Relaxed structures: P-4m2 AlInP2(100) [zincblende (110)] on R-3m CdCN2(01-12)

5 cells of AlInP2(100) on 6 of CdCN2(01-12), with [01-1] along [2-1-10]; the film is strained by +3.4% and −4.9% in the plane and −0.1% along its normal. The learned potential PET-MAD placed the film on the substrate, for up to three pairs of terminations. DFT then relaxed up to 6 Å on each side of the interface, with the rest of the substrate held and the rest of the film rigid, and the same atoms of each slab alone.

The strained slab of P-4m2 AlInP2(100) [zincblende (110)] alone (25 Al, 25 In and 50 P atoms), relaxed in r2SCAN+rVV10:
100
Lattice="-7.0657 0 0 -3.5329 -15.8178 0 0 0 32" pbc="T T F"
P -8.367 -15.399 6.796
P -3.421 -12.236 6.796
P -5.54 -9.073 6.796
P -7.66 -5.91 6.796
P -2.714 -2.745 6.796
Al -3.27 -14.421 7.518
Al -5.389 -11.258 7.518
Al -7.509 -8.095 7.518
Al -2.563 -4.931 7.518
Al -4.683 -1.767 7.518
In -7.15 -14.659 8.921
In -9.27 -11.496 8.921
In -4.324 -8.332 8.921
In -6.444 -5.169 8.921
In -1.497 -2.005 8.921
P -4.72 -15.338 9.106
P -6.84 -12.174 9.106
P -8.96 -9.011 9.106
P -4.014 -5.847 9.106
P -6.133 -2.683 9.106
P -8.426 -15.44 11.014
P -3.481 -12.277 11.014
P -5.6 -9.114 11.014
P -7.72 -5.95 11.014
P -2.774 -2.786 11.014
Al -3.586 -14.627 11.082
Al -5.706 -11.463 11.082
Al -7.826 -8.3 11.082
Al -2.88 -5.136 11.082
Al -4.999 -1.972 11.082
P -4.703 -15.321 13.049
In -7.133 -14.648 13.049
P -6.822 -12.157 13.049
In -9.253 -11.484 13.049
P -8.942 -8.994 13.049
In -4.307 -8.321 13.049
P -3.996 -5.83 13.049
In -6.427 -5.157 13.049
P -6.116 -2.667 13.049
In -1.481 -1.993 13.049
P -8.455 -15.464 15.046
Al -3.601 -14.639 15.045
P -3.509 -12.301 15.046
Al -5.72 -11.475 15.045
P -5.628 -9.137 15.046
Al -7.84 -8.311 15.045
P -7.748 -5.973 15.046
Al -2.894 -5.148 15.045
P -2.802 -2.81 15.046
Al -5.014 -1.984 15.045
P -4.703 -15.321 17.043
In -7.133 -14.648 17.043
P -6.822 -12.157 17.043
In -9.253 -11.484 17.043
P -8.942 -8.994 17.043
In -4.307 -8.321 17.043
P -3.996 -5.83 17.043
In -6.427 -5.157 17.043
P -6.116 -2.667 17.043
In -1.481 -1.993 17.043
P -8.455 -15.464 19.04
Al -3.601 -14.639 19.039
P -3.509 -12.301 19.04
Al -5.72 -11.475 19.039
P -5.628 -9.137 19.04
Al -7.84 -8.311 19.039
P -7.748 -5.973 19.04
Al -2.894 -5.148 19.039
P -2.802 -2.81 19.04
Al -5.014 -1.984 19.039
In -7.105 -14.65 20.998
In -9.225 -11.487 20.998
In -4.279 -8.323 20.998
In -6.399 -5.16 20.998
In -1.452 -1.996 20.998
P -4.667 -15.32 21.053
P -6.787 -12.156 21.053
P -8.906 -8.993 21.053
P -3.96 -5.829 21.053
P -6.08 -2.666 21.053
P -8.426 -15.458 23.031
P -3.48 -12.294 23.031
P -5.6 -9.131 23.031
P -7.72 -5.967 23.031
P -2.774 -2.804 23.031
Al -3.574 -14.635 23.093
Al -5.694 -11.471 23.093
Al -7.814 -8.307 23.093
Al -2.868 -5.144 23.093
Al -4.987 -1.98 23.093
In -6.754 -14.435 24.558
In -8.874 -11.272 24.558
In -3.928 -8.108 24.558
In -6.048 -4.945 24.558
In -1.102 -1.781 24.558
P -4.521 -15.233 25.18
P -6.64 -12.07 25.18
P -8.76 -8.906 25.18
P -3.814 -5.742 25.18
P -5.934 -2.579 25.18

The interface (25 Al, 42 C, 42 Cd, 25 In, 84 N and 50 P atoms), relaxed in r2SCAN+rVV10:
268
Lattice="-7.0657 0 0 -3.5329 -15.8178 0 0 0 51.84" pbc="T T F"
N -8.829 -13.939 6.806
N -5.296 -13.939 6.806
N -8.829 -8.666 6.806
N -5.296 -8.666 6.806
N -5.296 -3.394 6.806
N -1.763 -3.394 6.806
C -8.829 -15.114 7.118
C -5.296 -15.114 7.118
C -8.829 -9.841 7.118
C -5.296 -9.841 7.118
C -5.296 -4.569 7.118
C -1.764 -4.569 7.118
Cd -7.062 -12.548 7.205
Cd -3.53 -12.548 7.205
Cd -7.062 -7.275 7.205
Cd -3.53 -7.275 7.205
Cd -7.062 -2.002 7.205
Cd -3.53 -2.002 7.205
N -8.83 -11.035 7.455
N -5.297 -11.035 7.455
N -5.297 -5.762 7.455
N -1.764 -5.762 7.455
N -5.297 -0.49 7.455
N -1.764 -0.49 7.455
N -7.067 -12.686 9.557
N -3.534 -12.686 9.557
N -7.067 -7.413 9.557
N -3.534 -7.413 9.557
N -7.067 -2.14 9.557
N -3.534 -2.14 9.557
Cd -8.833 -11.196 9.894
Cd -5.3 -11.196 9.894
Cd -5.3 -5.924 9.894
Cd -1.767 -5.924 9.894
Cd -5.3 -0.651 9.894
Cd -1.768 -0.651 9.894
C -7.066 -13.839 9.965
C -3.533 -13.839 9.965
C -7.066 -8.567 9.965
C -3.533 -8.567 9.965
C -7.066 -3.294 9.965
C -3.533 -3.294 9.965
N -7.065 -14.996 10.372
N -3.532 -14.996 10.372
N -7.065 -9.723 10.372
N -3.532 -9.723 10.372
N -7.065 -4.451 10.372
N -3.532 -4.451 10.372
N -8.832 -11.509 12.255
N -5.299 -11.509 12.255
N -5.299 -6.236 12.255
N -1.766 -6.236 12.255
N -5.299 -0.964 12.255
N -1.766 -0.964 12.255
Cd -7.066 -15.279 12.73
Cd -3.533 -15.279 12.73
C -8.832 -12.643 12.73
C -5.299 -12.643 12.73
Cd -7.066 -10.007 12.73
Cd -3.533 -10.007 12.73
C -5.299 -7.371 12.73
C -1.766 -7.371 12.73
Cd -7.066 -4.734 12.73
Cd -3.533 -4.734 12.73
C -5.299 -2.098 12.73
C -1.766 -2.098 12.73
N -8.832 -13.777 13.206
N -5.299 -13.777 13.206
N -8.832 -8.505 13.206
N -5.299 -8.505 13.206
N -5.299 -3.232 13.206
N -1.766 -3.232 13.206
N -7.066 -15.598 15.076
N -3.533 -15.598 15.076
N -7.066 -10.325 15.076
N -3.533 -10.325 15.076
N -7.066 -5.053 15.076
N -3.533 -5.053 15.076
Cd -8.832 -14.096 15.552
Cd -5.299 -14.096 15.552
C -7.066 -11.46 15.552
C -3.533 -11.46 15.552
Cd -8.832 -8.823 15.552
Cd -5.299 -8.823 15.552
C -7.066 -6.187 15.552
C -3.533 -6.187 15.552
Cd -5.299 -3.551 15.552
Cd -1.766 -3.551 15.552
C -7.066 -0.914 15.552
C -3.533 -0.914 15.552
N -7.066 -12.594 16.027
N -3.533 -12.594 16.027
N -7.066 -7.321 16.027
N -3.533 -7.321 16.027
N -7.066 -2.049 16.027
N -3.533 -2.049 16.027
N -8.832 -14.414 17.897
N -5.299 -14.414 17.897
N -8.832 -9.142 17.897
N -5.299 -9.142 17.897
N -5.299 -3.869 17.897
N -1.766 -3.869 17.897
C -8.832 -15.549 18.373
C -5.299 -15.549 18.373
Cd -7.066 -12.912 18.373
Cd -3.533 -12.912 18.373
C -8.832 -10.276 18.373
C -5.299 -10.276 18.373
Cd -7.066 -7.64 18.373
Cd -3.533 -7.64 18.373
C -5.299 -5.003 18.373
C -1.766 -5.003 18.373
Cd -7.066 -2.367 18.373
Cd -3.533 -2.367 18.373
N -8.832 -11.41 18.849
N -5.299 -11.41 18.849
N -5.299 -6.138 18.849
N -1.766 -6.138 18.849
N -5.299 -0.865 18.849
N -1.766 -0.865 18.849
N -3.531 -13.183 20.718
N -7.052 -7.902 20.734
N -7.101 -2.696 20.746
N -3.545 -2.65 20.713
N -7.058 -13.236 20.763
N -3.528 -7.921 20.758
C -3.553 -14.345 21.104
C -7.056 -9.067 21.118
C -3.525 -3.799 21.137
C -7.069 -14.375 21.229
Cd -8.839 -11.701 21.175
Cd -5.269 -11.699 21.202
C -3.513 -9.063 21.22
Cd -5.293 -6.405 21.179
Cd -1.741 -6.434 21.219
C -7.072 -3.836 21.21
Cd -5.31 -1.172 21.171
Cd -1.805 -1.167 21.179
N -3.575 -15.508 21.493
N -7.066 -10.231 21.5
N -3.514 -4.947 21.569
N -7.077 -15.51 21.702
N -3.492 -10.197 21.686
N -7.038 -4.968 21.686
N -5.453 -1.498 23.506
N -5.295 -11.959 23.613
N -8.825 -11.841 23.576
N -1.856 -6.877 23.67
N -5.224 -6.458 23.656
N -1.786 -1.347 23.651
Cd -3.613 -15.646 23.787
C -8.872 -13.065 23.787
Cd -7.028 -10.444 23.797
N -5.327 -8.906 23.771
C -5.266 -7.701 23.75
N -1.689 -3.791 23.849
C -1.727 -2.577 23.772
Cd -3.509 -5.067 23.893
N -8.926 -14.262 23.964
C -5.317 -13.119 24.048
C -5.378 -2.533 24.135
Cd -7.119 -15.696 24.155
Cd -3.562 -10.428 24.155
C -8.808 -7.953 24.216
Cd -7.033 -5.196 24.246
N -5.323 -14.252 24.506
N -8.695 -9.064 24.79
N -5.277 -3.568 24.825
P -2.99 -12.819 26.74
P -5.19 -9.819 26.667
P -7.193 -6.48 26.707
P -4.46 -0.366 26.683
In -7.573 -8.945 26.785
P -2.311 -3.385 26.806
In -4.723 -2.845 26.918
In -10.215 -15.216 27.177
In -5.302 -12.198 27.256
In -2.408 -5.762 27.311
Al -6.997 -15.519 28.733
P -8.987 -9.887 28.697
Al -4.193 -9.19 28.729
P -6.939 -13.172 28.822
Al -9.113 -12.233 28.786
P -4.075 -6.837 28.799
Al -6.257 -5.934 28.79
P -6.187 -3.606 28.807
Al -1.35 -2.819 28.834
P -1.23 -0.462 28.77
In -10.509 -15.456 30.802
P -3.123 -12.96 30.801
In -5.567 -12.314 30.81
P -5.254 -9.821 30.787
In -7.699 -9.147 30.76
P -7.357 -6.657 30.79
In -2.731 -5.993 30.816
P -2.431 -3.498 30.838
In -4.858 -2.812 30.799
P -4.538 -0.327 30.784
Al -6.979 -15.453 32.795
P -6.888 -13.115 32.795
Al -9.099 -12.289 32.795
P -9.007 -9.951 32.795
Al -4.153 -9.126 32.795
P -4.061 -6.788 32.795
Al -6.273 -5.962 32.795
P -6.181 -3.624 32.795
Al -1.327 -2.799 32.795
P -1.235 -0.46 32.795
In -10.512 -15.462 34.792
P -3.135 -12.972 34.792
In -5.566 -12.298 34.792
P -5.255 -9.808 34.792
In -7.686 -9.135 34.792
P -7.375 -6.644 34.792
In -2.74 -5.971 34.792
P -2.429 -3.481 34.792
In -4.859 -2.808 34.792
P -4.549 -0.317 34.792
Al -6.979 -15.453 36.789
P -6.888 -13.115 36.789
Al -9.099 -12.289 36.789
P -9.007 -9.951 36.789
Al -4.153 -9.126 36.789
P -4.061 -6.788 36.789
Al -6.273 -5.962 36.789
P -6.181 -3.624 36.789
Al -1.327 -2.799 36.789
P -1.235 -0.46 36.789
In -10.512 -15.462 38.786
P -3.135 -12.972 38.786
In -5.566 -12.298 38.786
P -5.255 -9.808 38.786
In -7.686 -9.135 38.786
P -7.375 -6.644 38.786
In -2.74 -5.971 38.786
P -2.429 -3.481 38.786
In -4.859 -2.808 38.786
P -4.549 -0.317 38.786
Al -6.962 -15.44 40.751
P -6.862 -13.094 40.815
Al -9.082 -12.276 40.751
P -8.982 -9.931 40.815
Al -4.136 -9.112 40.751
P -4.036 -6.767 40.815
Al -6.255 -5.949 40.751
P -6.155 -3.603 40.815
Al -1.31 -2.785 40.751
P -1.209 -0.44 40.815
P -3.148 -12.991 42.721
P -5.268 -9.827 42.721
P -7.387 -6.664 42.721
P -2.442 -3.5 42.721
P -4.561 -0.337 42.721
In -10.519 -15.474 42.902
In -5.573 -12.31 42.902
In -7.693 -9.147 42.902
In -2.747 -5.983 42.902
In -4.866 -2.82 42.902
Al -6.651 -15.242 44.312
Al -8.77 -12.078 44.312
Al -3.824 -8.915 44.312
Al -5.944 -5.751 44.312
Al -0.998 -2.588 44.312
P -6.799 -13.056 45.016
P -8.918 -9.892 45.016
P -3.972 -6.729 45.016
P -6.092 -3.565 45.016
P -1.146 -0.402 45.016

The strained slab of P-4m2 AlInP2(100) [zincblende (110)] alone (25 Al, 25 In and 50 P atoms), relaxed in r2SCAN+rVV10:
100
Lattice="-7.0657 0 0 -3.5329 -15.8178 0 0 0 32" pbc="T T F"
P -2.989 -12.883 6.819
P -5.109 -9.72 6.819
P -7.229 -6.556 6.819
P -2.283 -3.393 6.819
P -4.403 -0.229 6.819
In -10.179 -15.256 7.417
In -5.233 -12.092 7.417
In -7.353 -8.928 7.417
In -2.407 -5.765 7.417
In -4.526 -2.602 7.417
Al -7.002 -15.455 8.905
Al -9.121 -12.292 8.905
Al -4.175 -9.128 8.905
Al -6.294 -5.965 8.905
Al -1.349 -2.801 8.905
P -6.9 -13.109 8.961
P -9.02 -9.946 8.961
P -4.074 -6.782 8.961
P -6.194 -3.619 8.961
P -1.248 -0.455 8.961
In -10.519 -15.464 10.986
P -3.131 -12.971 10.952
In -5.573 -12.301 10.986
P -5.251 -9.807 10.952
In -7.692 -9.137 10.986
P -7.371 -6.644 10.952
In -2.746 -5.974 10.986
P -2.425 -3.48 10.952
In -4.866 -2.81 10.986
P -4.545 -0.317 10.952
Al -7.003 -15.452 12.961
P -6.911 -13.114 12.962
Al -9.122 -12.289 12.961
P -9.03 -9.951 12.962
Al -4.176 -9.125 12.961
P -4.084 -6.787 12.962
Al -6.296 -5.962 12.961
P -6.204 -3.623 12.962
Al -1.35 -2.798 12.961
P -1.258 -0.46 12.962
In -3.469 -15.461 14.959
P -3.159 -12.971 14.959
In -5.589 -12.298 14.959
P -5.278 -9.807 14.959
In -7.709 -9.134 14.959
P -7.398 -6.644 14.959
In -2.763 -5.971 14.959
P -2.452 -3.48 14.959
In -4.882 -2.807 14.959
P -4.572 -0.317 14.959
Al -7.003 -15.452 16.955
P -6.911 -13.114 16.956
Al -9.122 -12.289 16.955
P -9.03 -9.951 16.956
Al -4.176 -9.125 16.955
P -4.084 -6.787 16.956
Al -6.296 -5.962 16.955
P -6.204 -3.623 16.956
Al -1.35 -2.798 16.955
P -1.258 -0.46 16.956
In -3.469 -15.461 18.953
P -3.159 -12.971 18.953
In -5.589 -12.298 18.953
P -5.278 -9.807 18.953
In -7.709 -9.134 18.953
P -7.398 -6.644 18.953
In -2.763 -5.971 18.953
P -2.452 -3.48 18.953
In -4.882 -2.807 18.953
P -4.572 -0.317 18.953
Al -6.985 -15.439 20.918
Al -9.105 -12.275 20.918
Al -4.159 -9.112 20.918
Al -6.279 -5.948 20.918
Al -1.333 -2.785 20.918
P -6.885 -13.093 20.982
P -9.005 -9.93 20.982
P -4.059 -6.766 20.982
P -6.178 -3.603 20.982
P -1.233 -0.439 20.982
P -3.171 -12.991 22.888
P -5.291 -9.827 22.888
P -7.411 -6.663 22.888
P -2.465 -3.5 22.888
P -4.584 -0.336 22.888
In -3.476 -15.473 23.069
In -5.596 -12.31 23.069
In -7.716 -9.146 23.069
In -2.77 -5.983 23.069
In -4.89 -2.819 23.069
Al -6.674 -15.241 24.479
Al -8.794 -12.078 24.479
Al -3.848 -8.914 24.479
Al -5.967 -5.75 24.479
Al -1.021 -2.587 24.479
P -6.822 -13.055 25.183
P -8.942 -9.892 25.183
P -3.996 -6.728 25.183
P -6.115 -3.564 25.183
P -1.169 -0.401 25.183
